Relaxed point defects in AgIn3Sb2Te2 (P-4m2)

Each is one defect in a periodic cell, named by the atoms that it adds and removes. Nearby atoms may have rearranged, and its site needn't be the most stable one. Unless it was free, the lattice is the bulk crystal's, which may come from another functional.

One interstitial Mn atom (Ag6In18MnSb12Te12, charge +3, atomic moments summing to 3.9 μB), relaxed in r2SCAN+rVV10:
49
Lattice="-9.157 4.5785 0 -9.157 -9.157 0 4.5785 0 13.0058" pbc="T T T"
Ag -13.717 -0.014 0.047
Ag -9.152 4.566 0.001
Te -6.9 -4.572 1.492
Te -11.504 -4.547 1.518
Te -11.393 -0.024 1.501
Te -6.8 -0.038 1.526
Te -16.008 -4.587 1.637
Te -2.304 0.001 1.631
Mn -0.008 -0.012 3.101
In -11.447 -2.273 3.209
In -6.878 -2.317 3.201
In -11.526 -6.735 3.263
In -6.781 -6.737 3.269
In -2.385 -2.425 3.263
In -6.8 2.158 3.269
Sb -9.157 -6.854 4.833
Sb -9.162 -2.293 4.823
Sb -9.173 2.274 4.84
Sb -13.687 -2.279 4.89
Sb -4.637 -2.307 4.881
Sb -4.583 2.285 4.942
In -13.752 -4.552 6.53
In -4.584 -4.576 6.528
In -9.161 -4.515 6.546
In -9.165 -0.065 6.547
In -4.574 -0.033 6.524
In -0.007 0.007 6.547
Sb -11.461 -4.58 8.144
Sb -6.864 0.018 8.14
Sb -6.869 -4.579 8.151
Sb -2.305 -4.553 8.15
Sb -2.301 0.003 8.153
Sb 2.283 0.019 8.154
In -6.868 -6.847 9.794
In -11.449 -2.271 9.763
In -6.88 -2.27 9.771
In -2.282 -2.274 9.797
In -6.86 2.306 9.778
In -2.293 2.3 9.781
Te -9.164 -6.889 11.443
Te -4.574 -6.891 11.447
Te 0.016 -2.352 11.439
Te -9.174 -2.264 11.429
Te -4.591 -2.306 11.432
Te -4.577 2.274 11.45
Ag -9.145 -4.561 12.896
Ag -0.002 -0.041 12.903
Ag -4.633 -4.585 12.986
Ag -4.503 -0.012 12.989

One interstitial Mn atom (Ag6In18MnSb12Te12, charge +1, atomic moments summing to 3.8 μB), loosely relaxed in r2SCAN+rVV10:
49
Lattice="-9.157 4.5785 0 -9.157 -9.157 0 4.5785 0 13.0058" pbc="T T T"
Ag -9.079 0.006 0.031
Ag -9.192 -4.522 0.051
Ag -13.697 -0.052 0.071
Te -6.871 -4.524 1.531
Te -6.778 -0.051 1.543
Te -11.497 -4.521 1.555
Te -15.975 -4.448 1.601
Te -11.388 0.002 1.562
Te -2.294 0.054 1.599
Mn -9.116 3.636 2.483
In -11.476 -2.261 3.246
In -6.862 -2.294 3.233
In -6.82 2.183 3.237
In -11.45 -6.755 3.26
In -6.879 -6.714 3.277
In -2.355 -2.393 3.327
Sb -9.167 -2.29 4.834
Sb -9.17 -6.82 4.889
Sb -13.746 -2.257 4.885
Sb -4.623 -2.281 4.917
Sb -4.58 2.313 4.883
Sb -9.152 2.289 4.968
In -13.758 -4.548 6.518
In -9.176 -4.533 6.536
In -4.574 0.023 6.525
In -4.586 -4.575 6.552
In -9.163 -0.082 6.554
In -0.022 0.063 6.552
Sb -11.473 -4.548 8.156
Sb -6.889 -4.542 8.159
Sb -2.299 -4.541 8.165
Sb -6.862 0.024 8.151
Sb -2.308 0.032 8.176
Sb 2.279 0.031 8.158
In -6.884 -6.831 9.776
In -11.461 -2.257 9.782
In -6.875 -2.261 9.796
In -2.297 -2.258 9.802
In -6.866 2.317 9.779
In -2.307 2.326 9.794
Te -9.167 -6.917 11.449
Te -4.603 -6.778 11.441
Te 0.011 -2.386 11.435
Te -9.178 -2.286 11.447
Te -4.59 -2.264 11.457
Te -4.589 2.3 11.481
Ag -4.558 -9.077 12.904
Ag -9.133 -4.611 12.911
Ag 0.02 -0.096 12.904

One interstitial Mn atom (Ag6In18MnSb12Te12, charge -1, atomic moments summing to 3.8 μB), loosely relaxed in r2SCAN+rVV10:
49
Lattice="-9.157 4.5785 0 -9.157 -9.157 0 4.5785 0 13.0058" pbc="T T T"
Ag -9.167 -9.096 0.028
Ag -13.737 -0.039 0.012
Ag -9.151 -4.523 0.052
Te -11.476 -4.472 1.52
Te -11.423 -0.198 1.477
Te -15.984 -4.465 1.593
Te -6.851 -4.504 1.554
Te -6.828 -0.09 1.557
Te -2.324 0.151 1.62
Mn -0.021 -0.609 2.868
In -2.128 -2.462 3.093
In -11.479 -6.697 3.222
In -6.808 -6.741 3.243
In -6.897 2.198 3.211
In -11.424 -2.308 3.273
In -6.761 -2.297 3.278
Sb -9.146 -7.017 4.808
Sb -4.415 -2.281 4.81
Sb -9.097 -2.36 4.852
Sb -13.706 -2.261 4.911
Sb -4.604 2.323 4.855
Sb -9.081 2.366 5.084
In -4.588 0 6.447
In -9.188 -4.692 6.457
In -13.794 -4.571 6.517
In -4.599 -4.519 6.505
In -9.2 -0.088 6.502
In 0.002 0.04 6.732
Sb -11.472 -4.563 8.121
Sb -6.904 -4.56 8.117
Sb -2.313 -4.546 8.142
Sb -6.885 0.041 8.102
Sb -2.38 0.083 8.197
Sb 2.336 0.077 8.273
In -6.918 -2.254 9.719
In -6.855 -6.774 9.85
In -11.489 -2.267 9.758
In -2.326 -2.251 9.763
In -6.898 2.298 9.797
In -2.391 2.361 9.828
Te -9.204 -6.884 11.446
Te -9.189 -2.282 11.408
Te -4.623 -2.308 11.396
Te -0.041 -2.338 11.446
Te -4.569 -6.804 11.506
Te -4.645 2.3 11.538
Ag -9.143 -4.581 12.916
Ag -0.02 -0.042 12.939
Ag -4.521 -0.05 12.999

One interstitial Mn atom (Ag6In18MnSb12Te12, atomic moments summing to 3.2 μB), relaxed in r2SCAN+rVV10:
49
Lattice="-9.157 4.5785 0 -9.157 -9.157 0 4.5785 0 13.0058" pbc="T T T"
Ag -13.752 -0.063 0.026
Ag -9.194 -4.512 0.062
Ag -9.099 -0.002 0.054
Te -11.443 -0.129 1.512
Te -6.766 -0.148 1.503
Te -6.88 -4.561 1.553
Te -11.499 -4.547 1.559
Te -16.006 -4.447 1.615
Te -2.308 0.112 1.63
Mn -9.155 3.54 2.513
In -2.267 -2.463 3.231
In -11.47 -2.317 3.247
In -6.823 -2.335 3.243
In -6.859 2.124 3.179
In -11.434 -6.762 3.29
In -6.884 -6.759 3.303
Sb -9.148 -2.249 4.826
Sb -4.609 2.318 4.843
Sb -9.165 -6.806 4.934
Sb -13.737 -2.259 4.897
Sb -4.536 -2.282 4.861
Sb -9.11 2.452 5.008
In -13.78 -4.561 6.506
In -9.176 -4.49 6.535
In -4.585 -4.546 6.535
In -9.174 0.028 6.474
In -4.569 0.027 6.481
In -0.015 0.126 6.675
Sb -11.485 -4.547 8.144
Sb -2.286 -4.532 8.139
Sb -6.874 0.03 8.103
Sb -6.881 -4.534 8.155
Sb -2.352 0.065 8.21
Sb 2.316 0.062 8.224
In -6.848 -6.796 9.818
In -11.458 -2.25 9.762
In -2.307 -2.259 9.79
In -6.873 -2.241 9.775
In -6.856 2.298 9.773
In -2.333 2.353 9.826
Te -9.17 -6.904 11.447
Te 0.01 -2.383 11.42
Te -9.177 -2.31 11.425
Te -4.594 -2.268 11.449
Te -4.562 -6.776 11.469
Te -4.611 2.307 11.519
Ag -9.16 -4.612 12.945
Ag 0.059 -0.088 12.897
Ag -4.593 -9.08 12.96

One interstitial Mn atom (Ag6In18MnSb12Te12, charge +2, atomic moments summing to 4.6 μB), loosely relaxed in r2SCAN+rVV10:
49
Lattice="-9.157 4.5785 0 -9.157 -9.157 0 4.5785 0 13.0058" pbc="T T T"
Ag -9.221 -4.787 0.058
Ag -9.106 -0.199 0.072
Mn -9.15 -7.253 1.404
Te -11.558 -4.531 1.527
Te -6.784 0.049 1.513
Te -11.455 0.08 1.499
Te -6.9 -4.575 1.554
Te -16.097 -4.461 1.566
Te -2.212 0.131 1.577
In -2.273 -2.269 3.248
In -11.422 -2.194 3.173
In -6.91 -2.223 3.21
In -6.976 2.297 3.213
In -11.614 -6.711 3.34
In -6.739 -6.748 3.375
Sb -9.188 -6.851 4.803
Sb -9.179 -2.273 4.835
Sb -4.606 -2.259 4.8
Sb -13.626 -2.263 4.923
Sb -9.191 2.278 4.899
Sb -4.727 2.33 4.906
In -9.177 -4.56 6.474
In -4.576 -4.512 6.507
In -9.179 -0.032 6.529
In -4.616 -0.008 6.491
In -0.035 0.01 6.489
In -13.772 -4.55 6.559
Sb -11.458 -4.572 8.131
Sb -6.887 -4.538 8.109
Sb -6.889 0.002 8.136
Sb -2.326 0.001 8.112
Sb 2.237 0.039 8.148
Sb -2.311 -4.531 8.155
In -6.978 -6.816 9.745
In -11.38 -2.265 9.733
In -6.929 2.3 9.743
In -2.318 2.284 9.732
In -6.854 -2.276 9.783
In -2.308 -2.257 9.807
Te -4.6 -6.986 11.384
Te -9.224 -6.807 11.438
Te -9.151 -2.206 11.436
Te -4.618 2.024 11.36
Te -4.595 -2.453 11.485
Te -0.016 -2.227 11.456
Ag -4.588 4.308 12.743
Ag -9.258 -4.494 12.926
Ag -0.031 -4.507 12.997
Ag 0.094 0.076 12.962
